Relaxed structures from a DFT study of interstitial Ag in GaAlAs2 (P-4m2)

They can include metastable forms and reference structures, such as a clean host or a free molecule. Learned potentials proposed many of the starting structures, and made any amorphous part.

A periodic cell (AgAl12As24Ga12, charge +1), relaxed in r2SCAN:
49
Lattice="-4.0142 -8.0284 -5.6691 4.0142 -8.0284 5.6691 -8.0284 4.0142 5.6691" pbc="T T T"
Al -6.018 -6.055 -2.824
Al -1.984 -10.144 -2.726
Al -1.989 -5.928 -2.73
As -5.895 -4.011 -1.477
As -6.005 -8.03 -1.396
As -1.986 -8.035 -1.382
As -1.975 -3.949 -1.355
As -2.001 -12.118 -1.348
Ga -7.857 -4.016 -0.085
Ga -4.028 -12.047 0.039
Ga -4.009 -8.031 0.031
Ga -3.976 -4.011 0.061
As 0.007 -14.042 1.44
As -4.001 -10.037 1.44
As 0.016 -10.032 1.424
As -7.991 -6.051 1.439
As -3.994 -6.028 1.447
As 0.008 -6.024 1.44
Ag -9.993 -4.028 1.376
As -7.997 -1.983 1.434
As 0.007 -2.021 1.45
As -3.999 -2 1.453
Al -6.011 -10.018 2.835
Al -1.987 -10.004 2.827
Al -5.991 -6.013 2.864
Al -1.99 -6.018 2.859
Al -5.999 -2.015 2.866
Al -2 -2.002 2.874
As -5.999 -12.044 4.212
As 1.928 -8.034 4.203
As -6.014 -8.027 4.25
As -2.005 -8.025 4.26
As -5.995 -4.013 4.263
As -1.993 -4.014 4.261
As -6.003 -0.006 4.257
Ga 3.902 -8.031 5.585
Ga -7.994 -8.022 5.689
Ga -4.015 -8.013 5.664
Ga -0.023 -8.034 5.702
Ga -7.983 -4.007 5.688
Ga -3.994 -4.019 5.686
Ga -7.977 -0.012 5.699
Ga -4.005 -0.02 5.673
As -3.997 -6.025 7.096
As 0.007 -6.03 7.111
As -3.999 -2.014 7.098
Al -6.006 -6.03 8.486
Al -1.999 -6.045 8.51
Al -6.008 -2.005 8.49

A periodic cell (AgAl12As24Ga12, charge -1), relaxed in r2SCAN:
49
Lattice="-4.0142 -8.0284 -5.6691 4.0142 -8.0284 5.6691 -8.0284 4.0142 5.6691" pbc="T T T"
Al -2.006 -10.102 -2.771
Al -6.028 -6.045 -2.847
Al -2.02 -5.979 -2.772
As -5.951 -4.007 -1.496
As -2.044 -12.099 -1.395
As -5.957 -8.036 -1.424
As -2.023 -3.975 -1.399
As -2.007 -8.037 -1.346
Ga -7.979 -8.053 -0.028
Ga 0.028 -8.018 0.044
Ga -7.897 -4.003 -0.039
Ga -4.028 -3.999 0.027
Ga -3.969 -8.032 0.094
As -0.034 -14.014 1.408
As -4.041 -10.075 1.441
As 0.004 -10.053 1.393
As -8.003 -6.077 1.411
As -4.025 -5.985 1.444
As 0.001 -5.991 1.414
Ag -10.003 -4.03 1.42
As -0.03 -2.078 1.419
As -4.021 -2.012 1.438
As -8.021 -1.933 1.413
Al -6.042 -10.051 2.822
Al -1.996 -10.013 2.791
Al -6.023 -6.016 2.847
Al -1.996 -6.006 2.821
Al -6.027 -2.002 2.833
Al -2.006 -2.015 2.844
As -5.997 -12.045 4.21
As -6.02 -8.038 4.232
As -1.973 -8.021 4.209
As 1.961 -8.038 4.191
As -6.037 -4.006 4.235
As -6.006 0.009 4.228
As -2.035 -4.017 4.253
Ga -3.974 -7.995 5.642
Ga 3.938 -8.039 5.623
Ga -8.035 -8.024 5.653
Ga 0.017 -8.037 5.689
Ga -4.043 -4.016 5.678
Ga -0.052 -4.034 5.695
Ga -8.015 -0.017 5.65
As -4.036 -6.014 7.078
As -0.02 -6.03 7.098
As -4.027 -2.017 7.074
Al -6.035 -6.028 8.481
Al -2.024 -6.013 8.482
Al -6.024 -2.013 8.483

A periodic cell (AgAl12As24Ga12, atomic moments summing to 0.4 μB), relaxed in r2SCAN:
49
Lattice="-4.0142 -8.0284 -5.6691 4.0142 -8.0284 5.6691 -8.0284 4.0142 5.6691" pbc="T T T"
Al -6.011 -6.053 -2.83
Al -1.985 -10.117 -2.743
Al -1.995 -5.955 -2.743
As -5.906 -4.009 -1.488
As -2.015 -12.105 -1.364
As -5.976 -8.034 -1.4
As -1.989 -8.034 -1.359
As -1.99 -3.96 -1.369
Ga -7.857 -4.011 -0.059
Ga -7.992 -8.049 0.004
Ga -3.982 -8.033 0.067
Ga -3.992 -4.004 0.051
As -0.003 -14.034 1.43
As -4.012 -10.057 1.449
As 0.019 -10.039 1.412
As -7.988 -6.057 1.435
As 0.01 -6.008 1.435
Ag -9.992 -4.026 1.388
As -8 -1.966 1.436
As -0.004 -2.042 1.444
As -4 -6.007 1.451
As -4.001 -2.006 1.453
Al -6.015 -10.035 2.839
Al -1.979 -10.006 2.814
Al -1.986 -6.013 2.849
Al -5.996 -6.015 2.863
Al -6.002 -2.008 2.861
Al -1.995 -2.009 2.869
As -5.988 -12.046 4.224
As -1.987 -8.024 4.244
As 1.941 -8.034 4.202
As -6.01 -8.033 4.25
As -6.005 -4.011 4.257
As -2.005 -4.018 4.268
As -5.998 0 4.256
Ga 3.92 -8.035 5.604
Ga -8.008 -8.026 5.68
Ga -3.991 -8.009 5.667
Ga -0.003 -8.035 5.704
Ga -7.985 -4.004 5.704
Ga -4.008 -4.018 5.691
Ga -0.024 -4.028 5.711
Ga -7.99 -0.01 5.689
As -4.006 -6.02 7.1
As 0.002 -6.03 7.115
As -4.004 -2.018 7.099
Al -6.015 -6.027 8.492
Al -2.001 -6.032 8.51
Al -6.011 -2.007 8.495

A periodic cell (AgAl12As24Ga12, charge +1), relaxed in r2SCAN:
49
Lattice="-4.0142 -8.0284 -5.6691 4.0142 -8.0284 5.6691 -8.0284 4.0142 5.6691" pbc="T T T"
Ag -4.011 -8.027 -2.812
Al -6.051 -6.004 -2.84
As -2.027 -12.039 -1.43
As -6.021 -4.012 -1.429
As -2.042 -4.024 -1.443
As -6.146 -8.028 -1.345
As -1.886 -8.022 -1.332
Ga -8.024 -4.013 -0.014
Ga -4.028 -4.008 -0.002
Ga -4.017 -8.029 0.055
As -0.012 -13.956 1.326
As -0.003 -2.102 1.329
As -4.012 -10.052 1.429
As -8.024 -5.996 1.434
As -4.007 -6.001 1.421
As -8.02 -2.014 1.405
As -4.018 -2.006 1.408
As 0.01 -10.044 1.457
As 0.01 -6.016 1.462
Al -6.015 -10.036 2.835
Al -2.015 -10.032 2.844
Al -10.022 -6.024 2.838
Al -6.006 -6.02 2.83
Al -2.015 -6.023 2.847
Al -10.015 -2.002 2.814
Al -6.016 -2.018 2.819
Al -2.031 -2.024 2.832
Al 2.023 -6.025 2.855
As -6.006 -12.043 4.23
As -5.992 -8.024 4.226
As -2.01 -8.029 4.242
As 1.98 -8.04 4.232
As -5.987 -4.014 4.233
As -1.99 -4.015 4.244
As -6.031 -0.004 4.211
Ga -8.017 -7.911 5.576
Ga -8.046 -0.123 5.578
Ga -4.003 -8.028 5.672
Ga -0.012 -8.034 5.664
Ga -3.99 -4.023 5.661
Ga -0.001 -4.019 5.678
Ga -7.883 -4.014 5.768
Ga -4.15 -0.004 5.771
As -4.006 -6.024 7.081
As -0.008 -6.032 7.076
As -4.014 -2.036 7.109
Al -5.994 -6.029 8.503
Al -2.006 -6.012 8.49
Ga -4.021 -4.014 11.267

A periodic cell (AgAl12As24Ga12, charge +1), relaxed in r2SCAN:
49
Lattice="-4.0142 -8.0284 -5.6691 4.0142 -8.0284 5.6691 -8.0284 4.0142 5.6691" pbc="T T T"
Al -6.048 -6.054 -2.85
As -2.032 -4.121 -1.526
As -6.062 -4.044 -1.459
As -2.02 -12.077 -1.409
As -2.019 -8.059 -1.411
As -6.037 -8.042 -1.434
Ga -4.038 -8.059 -0.007
Ga -0.015 -8.066 0.003
Ga -8.051 -4.059 -0.025
Ga -4.092 -4.087 -0.016
Ag -2.01 -2.033 0.03
As -0.039 -14.081 1.399
As -4.04 -10.06 1.403
As -0.043 -10.075 1.395
As -8.021 -6.055 1.398
As -4.024 -6.062 1.415
As -0.029 -6.06 1.41
As -8.063 -2.048 1.38
As -4.146 -2.037 1.479
As 0.094 -2.035 1.499
Al -6.04 -10.061 2.817
Al -2.038 -10.066 2.81
Al -6.029 -6.057 2.821
Al -2.025 -6.043 2.827
Al -10.065 -2.13 2.76
Al -9.937 -6.055 2.903
Al -6.15 -2.049 2.893
Al -2.028 -2.037 2.882
As 1.97 -7.98 4.136
As -6.031 -12.076 4.209
As -6.043 -8.063 4.225
As -2.055 -8.062 4.209
As -6.052 -4.064 4.247
As -2.028 -4.054 4.244
As -6.03 -0.017 4.227
Ga -4.044 -8.058 5.645
Ga -0.083 -8.014 5.646
Ga -8.031 -8.064 5.657
Ga -4.038 -4.045 5.656
Ga -0.026 -4.034 5.663
Ga -8.009 -0.062 5.657
Ga -4.023 -0.029 5.651
As -4.024 -6.056 7.056
As -0.02 -6.038 7.078
As -4.019 -2.033 7.057
Al -6.046 -6.054 8.417
Al -6.03 -1.944 8.424
Al -2.031 -6.051 8.475
Ga -3.995 -4.012 11.308

A periodic cell (AgAl12As24Ga12, atomic moments summing to 0.5 μB), relaxed in r2SCAN:
49
Lattice="-4.0142 -8.0284 -5.6691 4.0142 -8.0284 5.6691 -8.0284 4.0142 5.6691" pbc="T T T"
Al -5.989 -6.027 -2.896
As -1.934 -12.013 -1.507
As -6.009 -4.035 -1.495
As -1.978 -4.027 -1.482
As -1.947 -8.02 -1.442
As -5.884 -8.011 -1.348
Ga -3.941 -11.896 -0.129
Ga -3.991 -4.133 -0.12
Ga -8.011 -8.017 0.036
Ga -7.988 -4.003 -0.05
Ga -3.863 -8.01 0.076
Ga -0.108 -4.015 0.119
As -3.985 -2.111 1.287
As 0.04 -14.056 1.377
As -3.966 -10.019 1.411
As 0.039 -10.035 1.388
As 0.006 -6.062 1.441
As -7.99 -5.982 1.395
As -3.969 -6.011 1.425
As -7.993 -2.017 1.385
As 0.006 -1.957 1.427
Al -5.984 -10.026 2.813
Al -1.958 -10.034 2.807
Al -9.994 -5.991 2.791
Al -5.99 -6.014 2.816
Al -1.979 -6.022 2.847
Al -9.994 -2.016 2.794
Al -5.992 -1.99 2.806
Al -1.993 -1.978 2.817
Ag -4.021 0.03 2.831
As -5.986 -12.044 4.205
As -5.986 -8.022 4.219
As -2.002 -8.036 4.224
As 2.045 -8.027 4.205
As -5.966 -4.002 4.215
As -1.98 -3.982 4.205
As -6.147 0 4.339
Ga -7.994 -12.04 5.623
Ga -7.989 -8.028 5.643
Ga 0.022 -8.018 5.607
Ga -7.969 -4.014 5.641
Ga -3.988 -8.032 5.658
Ga -3.966 -4.014 5.65
As 0.028 -5.89 6.939
As -3.98 -6.022 7.06
As -3.98 -2.016 7.078
Al -5.984 -6.018 8.471
Al -1.976 -6.03 8.471
Al -5.989 -2.005 8.477

A periodic cell (AgAl12As24Ga12, charge +1), relaxed in r2SCAN:
49
Lattice="-4.0142 -8.0284 -5.6691 4.0142 -8.0284 5.6691 -8.0284 4.0142 5.6691" pbc="T T T"
Al -5.994 -6.075 -2.826
As -2.014 -12.099 -1.447
As -5.991 -8.078 -1.429
As -2.004 -8.087 -1.444
As -5.967 -4.064 -1.434
As -1.991 -4.053 -1.437
Ga -3.993 -8.084 -0.008
Ga -7.967 -4.073 -0.016
Ga -3.978 -4.063 0
Ga -11.852 -4.068 0.101
As 0.038 -10.176 1.323
As 0.021 -5.994 1.329
As -3.985 -10.084 1.405
As -7.987 -6.072 1.407
As -3.991 -6.08 1.4
As -7.993 -2.087 1.434
As -3.973 -2.07 1.422
As 0.045 -14.097 1.458
As 0.046 -2.072 1.453
Al -5.984 -10.094 2.815
Al -1.993 -10.101 2.821
Al -9.974 -6.077 2.829
Al -5.987 -6.059 2.814
Al -2.01 -6.059 2.828
Al -9.983 -2.057 2.85
Al -5.976 -2.055 2.828
Al -1.977 -2.051 2.84
Ag 0.034 -8.101 2.889
As -5.95 -12.092 4.226
As -6.003 -8.08 4.206
As -5.972 -4.063 4.222
As -1.976 -4.061 4.233
As -5.961 -0.048 4.225
As -2.108 -8.078 4.321
As 2.172 -8.067 4.333
Ga -8.019 -8.201 5.576
Ga -8.001 -4.068 5.585
Ga -3.977 -4.06 5.65
Ga -7.986 0.053 5.58
Ga 0.024 -8.074 5.723
Ga 0.012 -4.055 5.664
Ga -3.971 -0.049 5.668
Ga -4.127 -8.085 5.766
As -3.975 -6.046 7.095
As 0.039 -6.049 7.087
As -3.971 -2.062 7.07
Al -5.969 -6.063 8.503
Al -1.96 -6.074 8.495
Al -5.97 -2.052 8.482

A periodic cell (AgAl12As24Ga12, charge +1), relaxed in r2SCAN:
49
Lattice="-4.0142 -8.0284 -5.6691 4.0142 -8.0284 5.6691 -8.0284 4.0142 5.6691" pbc="T T T"
Al -6.008 -6.005 -2.957
Al -2.131 -10.029 -2.796
As -6.01 -8.095 -1.575
As -2.005 -12.049 -1.453
As -1.988 -7.992 -1.473
As -1.988 -4.002 -1.494
As -6.023 -3.927 -1.55
Ga -3.972 -3.976 -0.066
Ga -3.972 -8.04 -0.048
Ag -6.047 -6.049 -0.005
Ga -8.074 -3.966 -0.044
As 0.027 -14.035 1.349
As -0.01 -1.992 1.336
As -4.018 -10.028 1.374
As 0.025 -10.019 1.358
As 0.03 -6.007 1.36
As -8.019 -1.975 1.371
As -4.033 -1.992 1.362
As -8.151 -6.002 1.462
As -3.907 -5.997 1.452
Al -1.989 -9.933 2.726
Al -2.013 -2.097 2.715
Al -6.013 -10.011 2.791
Al -6.024 -5.995 2.837
Al -10.027 -1.988 2.77
Al -6.023 -1.991 2.785
Al -1.891 -6.011 2.862
As -6.029 -12.029 4.176
As -6.013 -8.015 4.198
As -1.994 -8.019 4.226
As 2.012 -8.01 4.183
As -6.008 -3.978 4.203
As -1.997 -4.001 4.226
As -6.032 0.022 4.174
Ga -8.015 -8.01 5.617
Ga -4.015 -7.999 5.624
Ga 0.027 -8.017 5.618
Ga -8.011 -3.999 5.618
Ga -4.013 -4.003 5.632
Ga 0.012 -4.006 5.635
Ga -8.022 0.004 5.609
Ga -4.057 -0.017 5.611
As -4.011 -6.004 7.044
As -0.01 -6.015 7.031
As -3.995 -1.995 7.044
Al -2.004 -6.005 8.446
Al -6.003 -1.99 8.448
Al -6.01 -6.001 8.455
Ga -4.015 -3.989 11.267

A periodic cell (AgAl12As24Ga12, atomic moments summing to 0.5 μB), relaxed in r2SCAN:
49
Lattice="-4.0142 -8.0284 -5.6691 4.0142 -8.0284 5.6691 -8.0284 4.0142 5.6691" pbc="T T T"
Al -1.995 -10.071 -2.796
Al -6 -6.027 -2.843
Al -2.009 -6.011 -2.834
As -1.996 -8.022 -1.451
As -2.012 -12.083 -1.416
As -5.976 -8.044 -1.443
As -6.163 -4.046 -1.311
As -1.879 -4.022 -1.319
Ga -3.98 -8.063 -0.002
Ga -4.014 -4.032 0.045
Ga -8.148 -4.047 0.151
As 0.018 -14.202 1.308
As 0.017 -9.933 1.288
As -3.988 -10.069 1.412
As -3.994 -6.061 1.419
As 0.033 -6.05 1.444
As -8.038 -1.972 1.439
As -3.991 -2.003 1.414
As 0.031 -2.021 1.446
As -8.037 -6.105 1.461
Ag -0.014 -12.055 2.847
Al -5.993 -10.056 2.818
Al -1.979 -10.083 2.817
Al -6 -6.052 2.824
Al -1.99 -6.043 2.832
Al -5.999 -2.009 2.806
Al -1.991 -2.034 2.834
As -5.986 -12.081 4.198
As -6.009 -8.055 4.227
As -1.975 -8.065 4.218
As 2.004 -8.082 4.184
As -5.95 -4.019 4.18
As -1.983 -4.04 4.238
As -5.985 -0.021 4.239
Ga -7.966 -3.896 5.549
Ga -8.011 3.856 5.548
Ga -8.021 -8.058 5.649
Ga 0.033 -8.051 5.64
Ga -3.992 -8.048 5.623
Ga -3.972 -0.029 5.643
Ga 0.011 -4.052 5.68
Ga -3.98 -4.042 5.666
Ga -7.885 -0.022 5.781
As -3.988 -6.062 7.063
As 0.026 -6.065 7.076
As -3.984 -2.027 7.071
Al -6.002 -6.069 8.464
Al -1.978 -6.06 8.476
Al -5.975 -2.031 8.495

A periodic cell (AgAl12As24Ga12, charge -1), relaxed in r2SCAN:
49
Lattice="-4.0142 -8.0284 -5.6691 4.0142 -8.0284 5.6691 -8.0284 4.0142 5.6691" pbc="T T T"
Al -5.984 -5.985 -2.871
As -6.053 -8.005 -1.496
As -1.994 -8.001 -1.519
As -1.973 -3.975 -1.452
As -1.928 -11.986 -1.441
As -6.011 -4.004 -1.435
Ga -4.044 -8.022 -0.106
Ga -3.93 -12.018 -0.035
Ga -8.01 -8.001 -0.024
Ga -8.002 -4.002 0.001
Ga -3.99 -3.971 -0.037
Ga -1.595 -8.003 1.135
As -3.975 -6.002 1.331
As -3.939 -1.938 1.328
As 0.036 -14.003 1.379
As -3.995 -10.042 1.388
As 0.07 -10.048 1.411
As -7.985 -6.009 1.408
As -7.988 -2.003 1.432
As 0.039 -1.944 1.376
As 0.05 -5.851 1.452
Al -5.98 -10.008 2.817
Al -1.966 -10.026 2.838
Al -10.003 -5.99 2.797
Al -5.935 -6.017 2.773
Al -1.989 -5.971 2.841
Al -10.017 -1.971 2.812
Al -5.918 -1.962 2.764
Al -1.97 -1.985 2.786
As -5.619 -3.988 3.985
As -5.983 -12.015 4.227
As -5.944 -8 4.227
As 2.059 -7.965 4.192
As -1.905 -3.96 4.235
As -5.99 0.025 4.21
As -1.981 -7.999 4.285
Ag -7.614 -3.796 5.361
Ga -7.997 -11.988 5.642
Ga -7.958 -7.984 5.644
Ga 0.071 -7.964 5.626
Ga -3.888 -3.966 5.648
Ga -8.001 0.074 5.641
Ga -3.963 -8.009 5.712
As -3.97 -5.968 7.078
As 0.043 -5.976 7.059
As -3.971 -1.97 7.07
Al -5.986 -5.98 8.484
Al -1.961 -5.991 8.48
Al -5.977 -1.934 8.478

A periodic cell (AgAl12As24Ga12, charge -1), relaxed in r2SCAN:
49
Lattice="-4.0142 -8.0284 -5.6691 4.0142 -8.0284 5.6691 -8.0284 4.0142 5.6691" pbc="T T T"
Al -6.032 -5.994 -2.828
Al -2.021 -6.004 -2.806
As -2.036 -11.966 -1.362
As -6.057 -7.999 -1.431
As -2.032 -8.015 -1.413
As -6.039 -3.979 -1.433
As -2.019 -3.986 -1.416
Ga -4.031 -11.972 0.036
Ga -0.003 -12.017 0.018
Ga -8.044 -7.954 0.03
Ga -4.043 -8.002 -0.025
Ga -0.017 -8.007 -0.004
Ga -8.036 -3.983 0.009
Ga -4.028 -3.995 -0.022
As -0.004 -14.024 1.435
As 0.001 -10.007 1.431
As -8.028 -5.96 1.409
As -4.013 -5.994 1.367
As 0.01 -6.001 1.421
As -4.011 -2 1.427
As 0.015 -1.973 1.408
As -4.036 -9.971 1.453
As -8.027 -2.045 1.476
Al -2.005 -10.007 2.83
Al -10.026 -5.992 2.835
Al -6.025 -5.999 2.827
Al -1.992 -5.976 2.827
Al -1.99 -1.974 2.825
Al -6.013 -9.966 2.902
Al 2.003 -10.011 2.851
Al 1.979 -5.925 2.896
Al -6.008 -1.999 2.859
As -6.014 -12.013 4.239
As 2.021 -7.985 4.241
As -6.085 -3.974 4.242
As -1.954 -3.923 4.238
As -6.005 -8.011 4.319
As -1.976 -8.031 4.264
As -6.008 0.014 4.259
Ga -3.989 -5.655 4.535
Ga -8.012 -12.009 5.665
Ga 0.026 -8.02 5.682
Ga -8.025 0.021 5.671
Ga -3.995 -8.104 5.757
Ag -4.07 -3.693 6.026
As -0.002 -5.992 7.088
As -4.005 -6.087 7.189
As -4.018 -1.656 7.347
Al -1.99 -6.017 8.527

A periodic cell (AgAl24As48Ga24, atomic moments summing to 0.5 μB), relaxed in r2SCAN:
97
Lattice="8.0284 0 -11.3381 4.0142 12.0426 -5.6691 8.0284 4.0142 11.3381" pbc="T T T"
Al 10.026 10.034 -14.159
As 10.036 8.022 -12.755
As 10.04 12.04 -12.747
As 14.053 12.037 -12.728
Ga 12.031 8.019 -11.323
Ga 12.035 12.041 -11.315
As 8.005 2.044 -9.917
As 8.033 6.034 -9.912
As 12.042 6.024 -9.906
As 8.035 10.036 -9.921
As 12.052 10.027 -9.915
As 16.058 14.055 -9.917
Al 10.04 6.037 -8.513
Al 10.048 10.011 -8.533
Al 14.059 10.032 -8.502
Al 14.054 14.048 -8.505
Al 10.042 2.093 -8.44
As 10.151 12.047 -7.168
As 6.021 4.018 -7.089
As 10.039 4.071 -7.051
As 6.026 8.02 -7.087
As 10.045 8.037 -7.1
As 14.054 8.029 -7.09
As 6.027 12.04 -7.137
As 14.081 12.043 -7.093
Ga 8.192 12.04 -5.769
Ga 8.016 4.023 -5.658
Ga 12.06 4.024 -5.653
Ga 8.04 8.006 -5.687
Ga 12.046 8.03 -5.679
Ga 12.093 12.043 -5.665
Ga 16.077 12.039 -5.67
As 4.021 2.007 -4.253
As 3.996 10.002 -4.255
As 12.052 10.038 -4.255
Ag 6.047 12.034 -4.299
As 8.035 2.022 -4.25
As 4.018 6.011 -4.244
As 8.024 6.026 -4.238
As 12.042 6.038 -4.247
As 8.064 10.003 -4.245
As 16.057 10.036 -4.249
As 12.054 14.051 -4.249
As 16.06 14.051 -4.248
Al 6.033 2.034 -2.864
Al 14.045 6.046 -2.858
Al 6.023 6.001 -2.842
Al 10.035 6.019 -2.835
Al 6.026 9.933 -2.767
Al 10.065 10.033 -2.816
Al 14.052 10.039 -2.843
Al 14.056 14.046 -2.837
Al 10.064 14.05 -2.815
As 13.952 4.018 -1.486
As 2.006 4.023 -1.417
As 6.021 4.011 -1.425
As 10.015 4.013 -1.424
As 6.028 7.964 -1.371
As 10.04 8.02 -1.414
As 14.042 8.037 -1.43
As 10.036 12.042 -1.41
As 14.053 12.042 -1.427
Ga 15.923 4.016 -0.093
Ga 4.018 4.036 -0.012
Ga 8.019 4.014 0.001
Ga 12.001 4.014 0.008
Ga 8.05 8.015 0.025
Ga 12.046 8.029 0.002
Ga 16.048 8.056 -0.016
Ga 8.044 12.034 0.025
Ga 12.051 12.04 -0.003
Ga 16.055 12.041 -0.004
Ga 16.053 16.053 -0.002
As 4.053 2.039 1.422
As 8.039 6.013 1.435
As 12.038 6.024 1.423
As 8.043 10.027 1.437
As 12.045 10.039 1.421
As 12.047 14.054 1.415
Al 6.026 6.023 2.835
Al 10.04 6.014 2.84
Al 14.031 6.017 2.848
Al 10.046 10.026 2.836
Al 14.051 10.033 2.829
Al 10.035 14.03 2.809
Al 14.055 14.023 2.82
As 10.039 4.009 4.244
As 10.038 8.025 4.247
As 10.04 12.041 4.235
As 6.027 4.022 4.255
Ga 8.036 4.017 5.666
Ga 8.031 8.029 5.665
Ga 12.042 8.024 5.663
Ga 12.041 12.011 5.653
As 8.031 6.025 7.089
Al 10.041 6.044 8.492
Al 10.034 10.034 8.498

A periodic cell (AgAl24As48Ga24, charge +1), relaxed in r2SCAN:
97
Lattice="8.0284 0 -11.3381 4.0142 12.0426 -5.6691 8.0284 4.0142 11.3381" pbc="T T T"
As 10.035 8.026 -12.762
As 10.032 12.041 -12.759
As 14.058 12.04 -12.739
Ga 12.023 8.021 -11.325
Ga 12.025 12.041 -11.337
As 8.008 2.038 -9.916
As 8.03 6.023 -9.921
As 12.046 6.018 -9.911
As 8.033 10.031 -9.929
As 12.056 10.033 -9.926
As 16.055 14.045 -9.921
Al 10.037 6.04 -8.517
Al 10.044 10.015 -8.533
Al 14.057 10.034 -8.505
Al 14.054 14.049 -8.503
Al 10.042 2.121 -8.427
As 6.024 12.043 -7.151
As 10.133 12.043 -7.151
As 6.023 4.016 -7.094
As 6.026 8.02 -7.102
As 10.042 8.036 -7.098
As 14.052 8.03 -7.096
As 14.071 12.042 -7.097
As 10.042 4.085 -7.038
Ga 8.171 12.039 -5.773
Ga 8.011 4.018 -5.656
Ga 8.03 8.002 -5.693
Ga 12.048 8.028 -5.679
Ga 12.089 12.043 -5.654
Ga 16.069 12.038 -5.672
Ga 12.071 4.02 -5.648
As 4.018 2.01 -4.262
As 8.04 2.006 -4.256
As 4.016 6.011 -4.251
As 3.995 10 -4.251
As 12.053 10.03 -4.253
As 16.057 10.035 -4.253
Ag 6.039 12.036 -4.285
As 16.058 14.043 -4.252
As 12.051 14.053 -4.25
As 8.03 6.023 -4.244
As 12.045 6.033 -4.248
As 8.061 9.999 -4.249
Al 6.027 2.027 -2.863
Al 14.053 6.051 -2.854
Al 6.022 5.999 -2.846
Al 10.04 6.021 -2.835
Al 6.027 9.916 -2.757
Al 10.064 10.031 -2.822
Al 14.056 10.039 -2.838
Al 14.055 14.048 -2.835
Al 18.049 14.05 -2.824
Al 10.063 14.05 -2.82
As 13.965 4.015 -1.48
As 2.01 4.022 -1.434
As 6.024 4.006 -1.425
As 10.025 4.014 -1.428
As 6.027 7.954 -1.367
As 10.04 8.023 -1.42
As 14.051 8.035 -1.422
As 10.044 12.04 -1.424
As 14.052 12.043 -1.427
Ga 15.927 4.015 -0.094
Ga 4.012 4.038 -0.022
Ga 8.026 4.015 -0.002
Ga 12.007 4.013 0.015
Ga 8.055 8.018 0.025
Ga 12.045 8.028 -0.001
Ga 16.061 8.05 -0.021
Ga 8.057 12.035 0.009
Ga 12.052 12.036 -0.004
Ga 16.054 12.039 -0.008
As 4.048 2.038 1.419
As 8.038 6.01 1.431
As 12.042 6.023 1.419
As 8.036 10.031 1.425
As 12.044 10.032 1.416
As 12.046 14.046 1.409
Al 6.028 6.024 2.834
Al 10.042 6.017 2.841
Al 14.033 6.019 2.846
Al 10.043 10.031 2.833
Al 14.05 10.028 2.822
Al 10.039 14.024 2.811
Al 14.053 14.025 2.81
As 6.027 4.02 4.247
As 10.039 4.01 4.246
As 10.034 8.028 4.242
As 10.041 12.039 4.242
Ga 12.049 12.012 5.648
Ga 8.034 4.016 5.663
Ga 12.036 4.011 5.666
Ga 8.027 8.033 5.662
Ga 12.04 8.029 5.656
As 8.029 6.024 7.078
Al 10.038 6.046 8.477
Al 10.035 10.042 8.491

A periodic cell (AgAl24As48Ga24, charge -1), relaxed in r2SCAN:
97
Lattice="8.0284 0 -11.3381 4.0142 12.0426 -5.6691 8.0284 4.0142 11.3381" pbc="T T T"
As 10.131 8.042 -12.779
As 10.008 12.053 -12.77
As 13.957 12.055 -12.801
Ga 8.128 8.038 -11.374
Ga 12.104 8.041 -11.353
Ga 11.995 12.047 -11.342
As 8.022 2.023 -9.934
As 8.032 6.043 -9.933
As 12.051 6.036 -9.924
As 8.029 10.033 -9.929
As 12.04 10.042 -9.92
As 16.004 14.082 -9.917
Al 10.027 2.027 -8.527
Al 10.033 6.037 -8.523
Al 10.028 10.048 -8.514
Al 14.031 10.036 -8.492
Al 6.029 10.056 -8.498
As 6.038 4.019 -7.093
As 10.031 4.029 -7.11
As 6.006 8.035 -7.102
As 10.038 8.041 -7.102
As 14.042 8.03 -7.085
As 10.042 12.049 -7.087
As 6.046 12.065 -7.087
As 14.065 12.054 -7.085
Ga 8.033 4.015 -5.672
Ga 12.019 4.035 -5.669
Ga 8.017 8.036 -5.696
Ga 12.037 8.048 -5.662
Ga 8.039 12.063 -5.658
Ga 12.055 12.052 -5.667
Ga 4.017 8.036 -5.644
Ga 16.064 12.052 -5.629
As 4.013 2.009 -4.251
As 8.013 2.01 -4.25
As 4.037 6.008 -4.254
As 8.034 6.032 -4.263
As 8.035 10.033 -4.266
As 16.092 10 -4.293
As 4.028 10.063 -4.26
As 16.086 14.109 -4.293
As 12.041 6.039 -4.248
As 12.046 10.051 -4.238
As 12.049 14.049 -4.231
Al 2.025 6.032 -2.854
Al 14.06 6.049 -2.85
Al 6.028 10.043 -2.857
Al 14.103 10.016 -2.886
Al 14.105 14.077 -2.876
Al 18.075 14.065 -2.853
Al 6.013 2.01 -2.833
Al 10.007 2.026 -2.825
Al 6.037 6.018 -2.841
Al 10.032 6.032 -2.838
Al 10.026 10.037 -2.833
As 14.404 12.043 -1.666
As 9.948 12.051 -1.483
As 2.004 4.033 -1.432
As 6.027 4.018 -1.421
As 10.033 4.032 -1.419
As 14.058 4.049 -1.448
As 6.061 8.036 -1.443
As 10.045 8.03 -1.417
As 14.046 8.044 -1.431
Ag 12.409 12.177 -0.301
Ga 4.008 4.034 -0.015
Ga 8.033 4.006 0.011
Ga 12.074 4.045 -0.037
Ga 8.038 8.023 0.001
Ga 12.049 8.03 0.007
Ga 16.048 8.048 -0.012
Ga 7.911 12.056 -0.042
Ga 10.412 12.043 1.134
As 4.019 2.039 1.414
As 8.029 6.017 1.423
As 12.046 6.017 1.406
As 7.986 10.021 1.419
As 12.071 9.988 1.433
As 12.073 14.158 1.461
Al 6.012 2.026 2.843
Al 6.02 6.028 2.836
Al 10.048 6.009 2.822
Al 14.045 6.032 2.823
Al 14.048 10.04 2.826
Al 10.023 14.052 2.847
Al 10.036 10.028 2.851
As 10.02 4.016 4.243
As 10.044 8.004 4.232
As 6.008 4.031 4.257
As 10.035 12.041 4.311
Ga 8.054 8.023 5.634
Ga 12.021 4.014 5.664
Ga 8.02 4.051 5.674
Ga 12.049 8.022 5.652
As 8.033 6.055 7.08
Al 10.034 6.037 8.497
Ga 8.034 4.035 11.313
